Relaxed point defects in Cs2PdSb2 (Cmcm)

Each is one defect in a periodic cell, named by the atoms that it adds and removes. Nearby atoms may have rearranged, and its site needn't be the most stable one. Unless it was free, the lattice is the bulk crystal's, which may come from another functional.

One interstitial Sb atom (Cs20Pd10Sb21, charge -3), relaxed in r2SCAN+rVV10:
51
Lattice="-3.7659 -7.53 6.7726 11.2978 -7.53 0 11.2978 7.53 6.7726" pbc="T T T"
Cs 7.224 -5.659 1.531
Sb 3.992 -1.816 1.57
Sb 6.747 -1.297 1.649
Cs 11.158 -4.65 1.67
Sb 1.074 -1.534 1.777
Pd 10.989 -7.558 3.44
Pd 8.088 0.124 3.398
Pd 3.928 -7.661 3.458
Sb 5.288 -5.793 4.864
Cs 7.533 -2.864 4.903
Cs 7.523 -8.978 5.03
Cs -0.097 -3.127 5.029
Cs 15.054 -3.147 5.023
Sb 6.304 1.409 5.004
Sb 13.658 1.417 4.964
Sb 12.604 -6.14 5.057
Cs 18.825 -1.664 5.101
Sb 9.816 -5.863 5.16
Cs 3.692 -1.614 5.22
Cs 11.325 -1.588 5.162
Sb 2.53 -6.168 5.26
Sb 9.09 1.709 5.268
Pd 15.17 -0.174 6.587
Pd 11.1 -7.607 6.76
Pd 4.388 -7.417 6.758
Pd 22.272 -0.075 6.803
Pd 7.687 -0.007 6.794
Sb 9.732 -9.145 8.444
Sb 12.649 -9.132 8.36
Cs 15.043 -6.104 8.358
Cs -0.09 -5.76 8.434
Cs 11.424 -4.555 8.415
Sb 6.142 -1.553 8.361
Sb 13.659 -1.465 8.433
Sb 16.533 -1.54 8.407
Sb 5.917 -8.811 8.489
Cs 7.7 -5.642 8.459
Cs 3.791 -4.516 8.479
Cs 18.712 -4.515 8.502
Sb 8.917 -1.662 8.47
Sb 20.658 -1.336 8.514
Cs 14.418 2.468 8.454
Cs 10.941 1.46 8.651
Pd 11.215 -7.657 10.058
Pd 7.497 -0.078 10.105
Cs 11.358 -1.51 11.503
Sb 12.7 -6.087 11.695
Sb 17.293 -6.077 11.729
Cs 15.054 -2.974 11.935
Sb 8.797 1.38 11.917
Cs 7.703 -2.963 11.966

Cs in place of one Pd atom (Cs21Pd9Sb20, charge -1), loosely relaxed in r2SCAN+rVV10:
50
Lattice="-3.7659 -7.53 6.7726 11.2978 -7.53 0 11.2978 7.53 6.7726" pbc="T T T"
Cs 7.662 -5.973 1.745
Cs 3.924 -4.644 1.746
Cs 11.463 -4.324 1.662
Sb 6.239 -1.706 1.664
Cs 3.802 1.168 1.763
Sb 1.531 -2.145 2.243
Sb 10.007 -9.671 2.296
Pd 3.771 -7.532 3.387
Pd 7.497 -0.119 3.358
Pd 11.409 -7.727 3.494
Cs 7.487 -9.161 5.022
Sb 9.97 -6.057 4.973
Sb 12.793 -6.021 4.994
Cs 15.125 -2.985 5.029
Sb 6.091 1.404 5.003
Sb 8.9 1.379 5.046
Sb 13.558 1.629 4.989
Sb 5.17 -6.023 5.116
Cs 11.355 -1.55 5.139
Sb 2.377 -6.186 5.212
Cs 7.602 -3.049 5.172
Cs 3.811 -1.71 5.229
Cs 0.134 -3.19 5.513
Pd 11.396 -7.48 6.747
Pd 14.911 0.062 6.664
Cs 7.536 -15.054 6.773
Pd 7.447 -0.048 6.795
Pd 3.919 -7.591 6.879
Cs 18.702 -4.338 8.044
Cs 15.025 -5.812 8.318
Sb 16.458 -1.345 8.328
Cs 7.482 -5.982 8.405
Cs 11.233 -4.48 8.373
Sb 13.667 -1.508 8.43
Sb 9.939 -8.911 8.49
Sb 12.747 -8.936 8.54
Cs 3.712 -4.54 8.512
Sb 6.043 -1.503 8.546
Cs 11.349 1.63 8.517
Sb 5.277 -9.156 8.553
Sb 8.866 -1.472 8.572
Pd 7.427 0.199 10.052
Pd 11.335 -7.41 10.183
Sb 17.31 -5.38 11.301
Sb 8.83 2.145 11.25
Cs 15.034 -8.694 11.778
Cs 14.913 -2.89 11.794
Cs 11.174 -1.556 11.798
Sb 12.594 -5.823 11.88
Cs 7.374 -3.206 11.877

Cs in place of one Pd atom (Cs21Pd9Sb20, charge +2, atomic moments summing to 0.5 μB), relaxed in r2SCAN+rVV10:
50
Lattice="-3.7659 -7.53 6.7726 11.2978 -7.53 0 11.2978 7.53 6.7726" pbc="T T T"
Cs 11.525 -4.26 1.645
Sb 6.161 -1.867 1.6
Cs 3.713 -4.669 1.788
Cs 3.898 1.088 1.759
Cs 7.485 -5.753 1.884
Sb 9.988 -10.051 2.355
Sb 1.432 -2.044 2.444
Pd 7.316 -0.201 3.273
Pd 11.005 -7.915 3.563
Sb 12.713 -6.25 4.798
Sb 8.853 1.185 4.938
Sb 9.938 -5.973 5.006
Cs 15.091 -3.039 4.975
Sb 6.056 1.334 4.973
Sb 13.555 1.589 5.008
Cs 7.467 -8.954 5.149
Cs 11.365 -1.647 5.128
Sb 2.243 -6.32 5.203
Sb 4.994 -5.968 5.179
Cs 7.545 -3.035 5.203
Cs 3.905 -1.752 5.369
Cs 0.327 -3.182 5.746
Pd 14.985 0.052 6.643
Pd 11.368 -7.473 6.729
Pd 7.426 -0.044 6.83
Pd 3.81 -7.614 6.923
Cs 18.586 -4.29 7.767
Cs 14.934 -5.708 8.209
Cs 11.329 1.375 8.347
Cs 7.436 -6.025 8.394
Cs 11.223 -4.51 8.374
Sb 13.79 -1.6 8.372
Sb 16.542 -1.242 8.376
Sb 5.182 -9.205 8.55
Sb 9.988 -8.8 8.593
Sb 12.79 -8.824 8.575
Cs 3.751 -4.484 8.571
Sb 8.827 -1.554 8.564
Sb 6.06 -1.228 8.772
Pd 7.787 0.454 9.949
Pd 15.03 -0.017 10.167
Pd 11.455 -7.344 10.269
Sb 17.489 -5.294 11.094
Sb 8.952 2.511 11.158
Cs 11.257 -1.756 11.696
Cs 14.901 -8.488 11.801
Cs 7.247 -3.35 11.835
Cs 15.016 -2.879 11.787
Sb 12.559 -5.649 11.959
Cs 7.49 -0.045 13.471

Cs in place of one Sb atom (Cs21Pd10Sb19, charge +2), loosely relaxed in r2SCAN+rVV10:
50
Lattice="-3.7659 -7.53 6.7726 11.2978 -7.53 0 11.2978 7.53 6.7726" pbc="T T T"
Sb 10 -8.93 1.57
Cs 11.344 -4.577 1.643
Cs 4.096 -4.473 1.722
Sb 1.492 -1.551 1.748
Cs 7.613 -6.011 1.751
Sb 6.171 -1.269 1.884
Pd 11.351 -7.532 3.372
Pd 7.939 -0.072 3.496
Cs 11.486 -1.582 4.776
Sb 6.194 1.302 4.949
Sb 5.167 -6.106 5.018
Sb 13.642 1.663 5.002
Cs 7.588 -9.006 5.064
Sb 12.775 -6.062 5.06
Sb 9.98 -5.975 5.067
Sb 2.388 -5.938 5.143
Cs 15.111 -3.065 5.109
Cs -0.097 -3.012 5.093
Cs 7.484 -3.023 5.127
Cs 3.633 -1.736 5.138
Cs 18.694 -1.567 5.085
Sb 8.937 1.361 5.473
Pd -3.433 -7.581 6.671
Pd 11.352 -7.552 6.748
Pd 14.874 0.073 6.745
Pd 3.798 -7.566 6.762
Pd 7.028 0.005 7.022
Sb 5.155 -9.207 8.387
Sb 9.891 -9.016 8.43
Cs 15.059 -6.001 8.447
Cs -0.106 -5.904 8.399
Cs 11.34 -4.68 8.436
Sb 13.526 -1.491 8.437
Sb 16.323 -1.404 8.423
Sb 12.673 -9.066 8.509
Cs 7.388 -6.077 8.454
Cs 3.628 -4.655 8.517
Cs 18.774 -4.321 8.472
Sb 5.871 -1.719 8.486
Cs 9.87 -1.088 8.515
Cs 11.71 2.136 8.458
Pd 7.056 0.007 9.937
Pd 14.882 0.036 10.142
Pd 11.272 -7.535 10.188
Sb 8.946 1.396 11.507
Cs 7.38 -3.009 11.789
Cs 15.158 -3.041 11.77
Sb 12.665 -6.019 11.888
Sb 17.498 -6.163 11.959
Cs 11.532 -1.599 12.228

Cs in place of one Sb atom (Cs21Pd10Sb19, charge -2), loosely relaxed in r2SCAN+rVV10:
50
Lattice="-3.7659 -7.53 6.7726 11.2978 -7.53 0 11.2978 7.53 6.7726" pbc="T T T"
Cs 11.389 -4.523 1.602
Sb 9.909 -9.055 1.722
Cs 7.629 -6.034 1.667
Cs 4.014 -4.484 1.711
Sb 1.421 -1.556 1.657
Sb 6.111 -1.355 1.744
Pd 11.39 -7.531 3.365
Pd 7.679 0.021 3.404
Cs 11.481 -1.577 4.76
Sb 6.04 1.586 4.894
Sb 5.198 -6.063 5.025
Sb 9.855 -6.109 5.043
Sb 12.704 -5.931 5.036
Cs 18.84 -1.651 4.986
Sb 13.655 1.662 5.03
Cs 7.433 -9.209 5.101
Sb 2.398 -5.933 5.102
Cs -0.106 -3.052 5.105
Cs 7.529 -2.98 5.078
Cs 15.103 -3.031 5.116
Cs 3.718 -1.584 5.225
Sb 8.95 1.3 5.359
Pd 11.399 -7.543 6.71
Pd 14.951 0.078 6.75
Pd 3.803 -7.522 6.751
Pd 6.98 0.021 6.751
Sb 5.128 -9.131 8.431
Sb 9.806 -8.898 8.389
Cs 11.353 -4.671 8.413
Sb 16.338 -1.483 8.422
Sb 13.522 -1.443 8.43
Cs 11.601 2.108 8.415
Sb 12.604 -9.126 8.495
Cs 15.143 -6.239 8.476
Cs -0.05 -5.934 8.532
Cs 3.713 -4.521 8.496
Cs 18.74 -4.549 8.475
Sb 6.161 -1.785 8.489
Cs 9.777 -1.068 8.488
Cs 7.315 -5.973 8.553
Pd 14.963 0.028 10.135
Pd 11.262 -7.518 10.178
Pd 7.007 0.012 10.27
Sb 8.918 1.344 11.685
Cs 7.392 -3.044 11.844
Cs 14.995 -3.017 11.8
Sb 12.727 -6.047 11.858
Sb 17.301 -5.871 12.03
Cs 11.398 -1.536 12.136
Pd 7.512 -0.024 13.525

Cs in place of one Sb atom (Cs21Pd10Sb19, charge +1, atomic moments summing to 0.4 μB), loosely relaxed in r2SCAN+rVV10:
50
Lattice="-3.7659 -7.53 6.7726 11.2978 -7.53 0 11.2978 7.53 6.7726" pbc="T T T"
Sb 10.012 -8.915 1.554
Cs 11.371 -4.574 1.625
Cs 7.627 -5.978 1.739
Cs 4.077 -4.47 1.724
Sb 1.51 -1.574 1.788
Sb 6.189 -1.273 1.897
Pd 11.346 -7.527 3.374
Pd 8.004 -0.079 3.465
Cs 11.481 -1.57 4.786
Sb 6.146 1.198 4.877
Sb 5.185 -6.136 5.004
Cs 18.72 -1.603 5.019
Sb 13.651 1.673 4.994
Cs 7.602 -9.04 5.076
Sb 12.774 -6.053 5.053
Sb 9.974 -5.967 5.07
Cs 15.138 -3.091 5.12
Cs -0.102 -3.027 5.085
Cs 7.472 -2.985 5.147
Sb 2.411 -5.908 5.154
Cs 3.613 -1.746 5.196
Sb 8.914 1.422 5.452
Pd -3.361 -7.577 6.71
Pd 11.36 -7.561 6.733
Pd 14.861 0.075 6.742
Pd 3.804 -7.562 6.765
Pd 7.029 0.084 7.047
Sb 5.173 -9.227 8.36
Sb 9.851 -8.974 8.423
Cs -0.092 -5.891 8.399
Cs 11.38 -4.698 8.43
Sb 13.51 -1.489 8.432
Sb 16.314 -1.391 8.423
Cs 11.655 2.105 8.443
Sb 12.627 -9.114 8.5
Cs 15.087 -6.075 8.457
Cs 7.359 -6.041 8.485
Cs 18.779 -4.299 8.468
Sb 5.869 -1.712 8.473
Cs 9.788 -1.18 8.519
Cs 3.663 -4.633 8.553
Pd 7.006 0.1 9.918
Pd 14.852 0.034 10.144
Pd 11.276 -7.549 10.193
Sb 8.934 1.412 11.491
Cs 15.168 -3.069 11.763
Cs 7.406 -2.949 11.764
Sb 12.677 -6.04 11.894
Sb 17.463 -6.208 12.052
Cs 11.541 -1.544 12.231

Cs in place of one Sb atom (Cs21Pd10Sb19, charge -1, atomic moments summing to 0.4 μB), loosely relaxed in r2SCAN+rVV10:
50
Lattice="-3.7659 -7.53 6.7726 11.2978 -7.53 0 11.2978 7.53 6.7726" pbc="T T T"
Cs 11.379 -4.532 1.62
Sb 9.898 -9.06 1.731
Cs 7.636 -6.03 1.679
Cs 4.026 -4.481 1.705
Sb 1.411 -1.551 1.663
Sb 6.111 -1.335 1.742
Pd 11.375 -7.543 3.371
Pd 7.694 0.016 3.404
Cs 11.469 -1.533 4.769
Sb 6.108 1.619 4.896
Sb 5.199 -6.071 5.011
Sb 12.706 -5.954 5.033
Cs 18.848 -1.62 5.009
Sb 13.678 1.684 5.02
Cs 7.438 -9.195 5.09
Sb 9.887 -6.091 5.06
Sb 2.407 -5.92 5.104
Cs -0.108 -3.057 5.102
Cs 7.532 -3.001 5.05
Cs 15.097 -3.009 5.119
Cs 3.736 -1.572 5.185
Sb 8.931 1.28 5.38
Pd 3.811 -7.524 6.742
Pd 11.407 -7.548 6.72
Pd 6.938 -0.034 6.74
Pd 14.925 0.076 6.75
Pd 11.266 7.499 6.761
Sb 5.122 -9.14 8.425
Sb 9.821 -8.919 8.381
Cs 11.364 -4.665 8.416
Sb 16.329 -1.471 8.418
Sb 13.517 -1.449 8.434
Cs 11.612 2.108 8.439
Sb 12.608 -9.115 8.505
Cs 15.14 -6.224 8.482
Cs 7.313 -5.976 8.515
Cs -0.069 -5.932 8.508
Cs 18.727 -4.564 8.485
Cs 3.709 -4.531 8.47
Sb 6.191 -1.811 8.497
Cs 9.777 -1.067 8.499
Pd 14.948 0.034 10.131
Pd 11.25 -7.52 10.17
Pd 6.977 -0.03 10.276
Sb 8.892 1.327 11.689
Cs 14.99 -3.005 11.8
Sb 12.719 -6.07 11.862
Cs 7.386 -3.046 11.859
Sb 17.336 -5.849 12.028
Cs 11.402 -1.509 12.138

Pd in place of one Cs atom (Cs19Pd11Sb20, charge -1), relaxed in r2SCAN+rVV10:
50
Lattice="-3.7659 -7.53 6.7726 11.2978 -7.53 0 11.2978 7.53 6.7726" pbc="T T T"
Sb 9.907 -9.078 1.703
Cs 8.501 -5.492 1.711
Cs 3.937 -4.566 1.665
Sb 1.407 -1.591 1.676
Sb 6.144 -1.426 1.684
Pd 11.339 -7.582 3.394
Pd 7.6 -0.064 3.484
Cs 7.517 -9.003 5.04
Sb 5.116 -5.994 4.969
Cs 7.594 -3.09 5.01
Cs 3.759 -1.694 4.978
Sb 13.696 1.487 4.989
Sb 10.032 -6.053 5.145
Sb 12.809 -6.122 5.077
Sb 2.308 -6.006 5.078
Cs -0.124 -3.078 5.07
Cs 15.09 -3.081 5.1
Cs 11.311 -1.637 5.092
Cs 18.845 -1.609 5.129
Sb 6.087 1.404 5.139
Sb 8.889 1.458 5.234
Pd 3.816 -7.572 6.66
Pd 11.448 -7.623 6.765
Pd 7.43 -0.137 6.827
Pd 14.931 -0.046 6.751
Cs 9.942 -12.85 8.335
Sb 5.196 -8.919 8.438
Sb 6.084 -1.841 8.393
Cs 11.41 1.408 8.425
Pd 7.571 -9.851 8.464
Sb 12.671 -9.249 8.491
Sb 9.883 -8.795 8.505
Cs 15.059 -6.23 8.477
Cs 7.409 -5.844 8.473
Cs 3.504 -4.75 8.509
Cs 11.333 -4.596 8.476
Cs 18.759 -4.527 8.483
Sb 13.773 -1.717 8.467
Sb 8.896 -1.631 8.479
Sb 16.561 -1.275 8.469
Pd 7.306 -0.169 10.05
Pd 11.471 -7.592 10.223
Pd 14.915 -0.036 10.166
Sb 8.912 1.251 11.63
Sb 17.44 -6.095 11.805
Cs 15.145 -3.058 11.837
Cs 7.538 -3.088 11.882
Sb 12.737 -6.053 11.971
Cs 11.383 -1.617 11.971
Pd 7.534 -0.077 13.502

Pd in place of one Cs atom (Cs19Pd11Sb20, charge -3), loosely relaxed in r2SCAN+rVV10:
50
Lattice="-3.7659 -7.53 6.7726 11.2978 -7.53 0 11.2978 7.53 6.7726" pbc="T T T"
Pd 0.076 -0.03 0.101
Cs 7.568 -6.24 1.78
Cs 3.969 -4.513 1.776
Cs 11.271 -4.391 1.79
Sb 1.5 -1.493 1.804
Sb 6.085 -1.479 1.812
Pd 11.119 -7.637 3.411
Pd 7.558 0.057 3.412
Pd 4 -7.638 3.459
Cs 7.544 -9.51 4.85
Cs 11.298 -1.109 4.892
Sb 12.549 -5.988 4.988
Sb 2.592 -5.95 5.015
Cs 14.83 -2.918 4.99
Cs 18.8 -1.743 5.004
Sb 6.052 1.657 4.982
Cs 7.636 -3.018 5.143
Sb 8.848 1.691 5.087
Sb 9.702 -6.296 5.245
Sb 5.464 -6.243 5.224
Sb -2.39 -5.902 5.226
Cs 0.122 -3.013 5.226
Cs 3.804 -1.445 5.225
Sb 13.809 1.648 5.153
Pd 7.396 0.121 6.691
Pd 3.704 -7.577 6.792
Pd 11.465 -7.57 6.806
Pd 15.014 -0.035 6.849
Pd 7.257 -7.274 7.196
Sb 9.466 -8.528 8.275
Sb 5.397 -8.72 8.448
Cs 14.839 -5.885 8.392
Cs 0.193 -5.825 8.405
Cs 4.204 -4.542 8.398
Cs 10.769 -4.546 8.434
Sb 16.377 -1.712 8.422
Sb 21.258 -1.714 8.41
Sb 9.02 -1.169 8.391
Cs 18.764 -4.585 8.502
Sb 6.179 -1.354 8.514
Cs 11.433 1.806 8.514
Sb 12.8 -9.088 8.573
Sb 13.571 -1.456 8.601
Pd 11.2 -7.514 10.082
Pd 7.585 0.102 10.253
Cs 7.622 -2.982 11.725
Sb 12.789 -6.265 11.858
Sb 17.398 -6.08 12.002
Cs 14.966 -3.069 11.982
Cs 11.333 -1.362 11.997

Pd in place of one Cs atom (Cs19Pd11Sb20, charge -2, atomic moments summing to 0.4 μB), loosely relaxed in r2SCAN+rVV10:
50
Lattice="-3.7659 -7.53 6.7726 11.2978 -7.53 0 11.2978 7.53 6.7726" pbc="T T T"
Pd 11.288 -7.553 0.096
Cs 7.55 -6.266 1.781
Cs 3.947 -4.471 1.771
Cs 11.209 -4.416 1.798
Sb 6.257 -1.54 1.8
Sb 1.465 -1.418 1.819
Pd 11.033 -7.628 3.448
Pd 7.623 0.086 3.377
Pd 4.001 -7.617 3.455
Cs 7.504 -9.543 4.843
Cs 11.291 -1.115 4.922
Sb 12.471 -5.96 4.997
Sb 2.589 -5.918 4.988
Cs 18.797 -1.752 5.027
Sb 6.085 1.619 4.98
Cs 14.813 -2.973 5.071
Sb 8.874 1.745 5.054
Sb 5.464 -6.245 5.229
Cs 0.088 -3.034 5.176
Cs 7.651 -3.027 5.153
Cs 3.791 -1.443 5.187
Sb 13.809 1.67 5.197
Sb 9.609 -6.336 5.301
Sb -2.419 -5.9 5.261
Pd 7.507 0.129 6.671
Pd 11.489 -7.578 6.795
Pd 3.644 -7.543 6.755
Pd 15.014 -0.031 6.865
Pd 7.478 -7.183 7.048
Sb 9.567 -8.629 8.315
Sb 5.493 -8.602 8.358
Cs 0.26 -5.887 8.401
Cs 14.798 -5.935 8.424
Cs 4.24 -4.516 8.372
Sb 16.354 -1.728 8.437
Sb 21.254 -1.743 8.429
Sb 9.012 -1.221 8.407
Cs 10.803 -4.561 8.46
Cs 18.742 -4.596 8.491
Sb 6.195 -1.296 8.489
Cs 11.384 1.797 8.516
Sb 12.604 -9.156 8.59
Sb 13.559 -1.434 8.612
Pd 11.183 -7.514 10.162
Pd 7.635 0.111 10.247
Cs 7.638 -2.953 11.737
Sb 12.79 -6.247 11.892
Sb 17.374 -6.081 11.952
Cs 14.969 -3.069 11.956
Cs 11.326 -1.359 11.997

Pd in place of one Sb atom (Cs20Pd11Sb19, charge -1), relaxed in r2SCAN+rVV10:
50
Lattice="-3.7659 -7.53 6.7726 11.2978 -7.53 0 11.2978 7.53 6.7726" pbc="T T T"
Sb 9.962 -8.932 1.585
Cs 7.514 -5.929 1.665
Cs 11.33 -4.563 1.651
Cs 3.716 -4.542 1.684
Sb 1.459 -1.482 1.715
Sb 6.155 -1.474 1.765
Pd 11.318 -7.495 3.385
Pd 7.733 -0.011 3.377
Cs 0.03 -2.955 5.04
Cs 18.875 -1.629 4.953
Cs 11.315 -1.531 5.016
Cs 7.58 -9.124 5.08
Sb 5.195 -6.067 5.065
Sb 2.404 -5.969 5.108
Sb 9.899 -5.999 5.086
Sb 12.697 -6.011 5.132
Cs 15.097 -3.053 5.095
Sb 6.175 1.344 5.057
Sb 8.982 1.599 5.125
Sb 13.677 1.555 5.056
Cs 7.571 -2.944 5.18
Cs 3.758 -1.612 5.179
Pd -3.556 -7.497 6.702
Pd 15.021 -0.001 6.744
Pd 3.769 -7.546 6.777
Pd 11.272 -7.503 6.825
Pd 7.565 0.084 6.933
Sb 5.185 -9.132 8.4
Cs 18.829 -4.397 8.42
Sb 6.158 -1.553 8.435
Sb 13.612 -1.509 8.447
Cs 11.107 1.367 8.404
Sb 12.653 -9.103 8.473
Sb 9.844 -9.039 8.477
Cs 15.079 -6.072 8.468
Cs 7.463 -6.021 8.494
Cs 0.021 -5.902 8.459
Cs 3.812 -4.51 8.5
Cs 11.042 -4.354 8.463
Pd 8.774 -1.87 8.485
Sb 16.42 -1.497 8.452
Pd 7.528 0.087 9.991
Pd 11.282 -7.514 10.127
Pd 15.008 -0.007 10.158
Cs 7.621 -2.916 11.731
Sb 8.984 1.621 11.717
Sb 12.715 -6.05 11.825
Sb 17.472 -6.086 11.846
Cs 15.079 -3.046 11.823
Cs 11.339 -1.465 11.91

Pd in place of one Sb atom (Cs20Pd11Sb19, charge -3), relaxed in r2SCAN+rVV10:
50
Lattice="-3.7659 -7.53 6.7726 11.2978 -7.53 0 11.2978 7.53 6.7726" pbc="T T T"
Cs 7.518 -5.98 1.624
Sb 6.09 -1.56 1.641
Cs 3.68 -4.542 1.664
Cs 11.295 -4.496 1.7
Sb 1.406 -1.451 1.659
Sb 9.906 -9.081 1.773
Pd 7.434 0.036 3.302
Pd 3.854 -7.541 3.357
Pd 11.361 -7.5 3.422
Sb 2.409 -6 5.017
Cs 11.364 -1.631 4.996
Cs 18.962 -1.636 5.027
Sb 9.009 1.444 4.969
Sb 6.088 1.662 4.961
Cs 7.473 -9.271 5.097
Sb 9.803 -6.097 5.086
Sb 5.229 -6.048 5.088
Sb 12.654 -5.879 5.128
Cs 0.02 -3.039 5.074
Cs 7.569 -2.994 5.053
Cs 15.105 -2.998 5.059
Cs 3.804 -1.462 5.123
Sb 13.673 1.521 5.1
Sb -2.323 -5.998 5.199
Pd 7.419 -0.006 6.567
Pd 15.168 0.007 6.736
Pd 3.73 -7.513 6.759
Pd 11.315 -7.479 6.795
Pd 22.456 0.018 6.799
Sb 5.12 -9.051 8.446
Sb 9.882 -9.038 8.438
Sb 16.494 -1.588 8.44
Sb 13.693 -1.482 8.427
Cs 11.131 1.324 8.405
Sb 12.695 -9.057 8.46
Cs 15.16 -6.149 8.455
Cs 7.499 -6.014 8.505
Cs 0.055 -5.92 8.516
Cs 3.888 -4.389 8.452
Cs 11.054 -4.3 8.469
Sb 6.58 -1.689 8.483
Pd 9.1 -1.178 8.46
Cs 7.551 2.818 8.455
Pd 11.256 -7.479 10.107
Pd 7.452 -0.019 10.392
Sb 12.773 -6.03 11.761
Cs 15.001 -3.026 11.818
Cs 11.267 -1.539 11.835
Sb 17.346 -5.872 11.933
Cs 7.544 -3.062 11.903

Pd in place of one Sb atom (Cs20Pd11Sb19, charge -2, atomic moments summing to 0.4 μB), relaxed in r2SCAN+rVV10:
50
Lattice="-3.7659 -7.53 6.7726 11.2978 -7.53 0 11.2978 7.53 6.7726" pbc="T T T"
Cs 7.517 -5.987 1.644
Sb 6.083 -1.558 1.637
Cs 3.685 -4.544 1.669
Cs 11.288 -4.506 1.714
Sb 1.405 -1.454 1.663
Sb 9.903 -9.086 1.775
Pd 7.42 0.033 3.299
Pd 11.354 -7.512 3.421
Sb 2.412 -6.007 5.021
Cs 7.568 -2.997 5.04
Cs 11.349 -1.614 5.007
Cs 18.949 -1.606 5.045
Sb 8.991 1.424 4.97
Sb 6.126 1.679 4.97
Cs 7.483 -9.254 5.086
Sb 5.212 -6.056 5.081
Sb 9.827 -6.092 5.091
Sb 12.641 -5.887 5.118
Cs 0.025 -3.033 5.073
Cs 15.098 -2.987 5.054
Cs 3.824 -1.439 5.095
Sb 13.685 1.512 5.095
Sb -2.351 -6 5.203
Pd 7.408 -0.036 6.568
Pd 15.157 -0.006 6.741
Pd 3.731 -7.519 6.763
Pd 11.324 -7.485 6.795
Pd 22.458 0.012 6.805
Sb 9.897 -9.046 8.428
Cs 3.886 -4.401 8.438
Sb 16.487 -1.592 8.44
Sb 13.684 -1.49 8.425
Cs 11.138 1.324 8.417
Sb 5.116 -9.052 8.452
Sb 12.7 -9.046 8.462
Cs 15.158 -6.121 8.458
Cs 7.489 -6.017 8.484
Cs 0.056 -5.925 8.492
Cs 11.054 -4.302 8.467
Sb 6.622 -1.707 8.486
Pd 9.126 -1.112 8.461
Cs 7.553 2.813 8.456
Pd 11.257 -7.488 10.102
Pd 15.141 -0.018 10.125
Pd 7.456 -0.044 10.39
Sb 12.739 -6.026 11.772
Cs 15.003 -3.009 11.825
Cs 11.264 -1.528 11.842
Sb 17.372 -5.877 11.925
Cs 7.541 -3.06 11.92

Sb in place of one Cs atom (Cs19Pd10Sb21, charge +2), loosely relaxed in r2SCAN+rVV10:
50
Lattice="-3.7659 -7.53 6.7726 11.2978 -7.53 0 11.2978 7.53 6.7726" pbc="T T T"
Sb 1.499 -1.543 1.593
Cs 7.713 -6.14 1.665
Cs 3.978 -4.461 1.731
Cs 11.49 -4.69 1.754
Sb 6.462 -1.001 1.798
Pd 8.471 0.096 3.234
Pd 11.399 -7.661 3.383
Pd 3.645 -7.625 3.531
Sb 6.377 1.291 4.495
Sb 5.295 -6.022 4.875
Cs 7.514 -9.346 4.975
Sb 9.797 -6.279 4.992
Sb 12.56 -6.012 5.144
Cs 0.075 -3.117 5.067
Cs 3.69 -1.434 5.098
Sb 13.532 1.53 5.114
Sb 9.087 1.835 5.072
Cs 7.614 -3.091 5.236
Cs 15.134 -3.116 5.177
Cs 11.349 -1.551 5.24
Sb 2.585 -6.28 5.518
Pd 7.657 0.117 6.461
Pd 11.246 -7.638 6.798
Pd 4.601 -7.492 6.932
Pd 14.758 -0.008 6.874
Sb 6.093 -1.133 8.235
Sb 6.814 -6.976 8.41
Cs -0.057 -5.856 8.414
Cs 10.407 -4.668 8.411
Cs 18.649 -4.503 8.351
Cs 3.996 -4.184 8.374
Sb 21.307 -1.647 8.444
Sb 8.89 -1.123 8.43
Sb 5.322 -9.529 8.503
Sb 12.383 -9.156 8.543
Sb 9.443 -8.752 8.468
Sb 16.36 -1.41 8.475
Cs 11.408 1.752 8.483
Cs 14.545 -5.813 8.619
Sb 13.564 -1.643 8.587
Pd 7.353 0.211 10.118
Pd 11.168 -7.616 10.225
Cs 7.621 -2.845 11.617
Cs 11.202 -1.56 11.711
Cs 15.188 -8.975 11.798
Sb 8.921 1.509 11.839
Cs 14.889 -3.08 11.924
Sb 12.535 -6.146 11.97
Sb 17.433 -5.865 11.952
Pd 7.515 -0.026 13.518

Sb in place of one Cs atom (Cs19Pd10Sb21, charge -2), relaxed in r2SCAN+rVV10:
50
Lattice="-3.7659 -7.53 6.7726 11.2978 -7.53 0 11.2978 7.53 6.7726" pbc="T T T"
Sb 1.434 -1.587 1.543
Sb 9.928 -9.036 1.633
Cs 7.629 -5.932 1.688
Cs 3.806 -4.53 1.683
Cs 11.476 -4.429 1.655
Sb 6.106 -1.537 1.794
Pd 11.462 -7.524 3.249
Pd 7.745 0.076 3.368
Sb 5.016 -6.225 4.89
Sb 10.007 -6.043 4.925
Sb 12.794 -5.97 4.978
Cs 15.161 -2.978 5.032
Cs -0.037 -2.94 5.025
Cs 3.779 -1.489 4.995
Sb 13.696 1.363 5.011
Sb 6.109 1.609 5.043
Sb 2.234 -5.955 5.085
Cs 7.458 -3.127 5.137
Sb 8.979 1.727 5.099
Cs 11.302 -1.822 5.246
Cs 7.603 -8.904 5.304
Pd 7.637 0.072 6.633
Pd 3.615 -7.618 6.695
Pd 11.441 -7.509 6.681
Pd 14.848 -0.107 6.85
Cs 4.026 -4.537 8.286
Sb 6.124 -1.314 8.344
Sb 12.801 -9.104 8.37
Sb 5.235 -8.941 8.368
Cs 10.652 -4.711 8.431
Cs 18.774 -4.434 8.427
Sb 13.562 -1.833 8.439
Cs 11.38 1.564 8.391
Sb 9.996 -8.857 8.487
Cs 0.176 -5.997 8.505
Cs 14.878 -5.88 8.478
Sb 8.924 -1.323 8.46
Sb 16.367 -1.442 8.588
Sb 6.756 -6.73 9.551
Pd 14.635 -0.077 10.107
Pd 7.448 0.136 10.135
Pd 11.549 -7.546 10.178
Cs 7.657 -3.051 11.615
Cs 15.185 -9.083 11.726
Sb 8.991 1.525 11.824
Sb 17.481 -5.867 11.896
Cs 15.022 -3.049 11.891
Cs 11.345 -1.591 11.876
Sb 12.743 -6.124 12.081
Pd 7.543 0.009 13.481
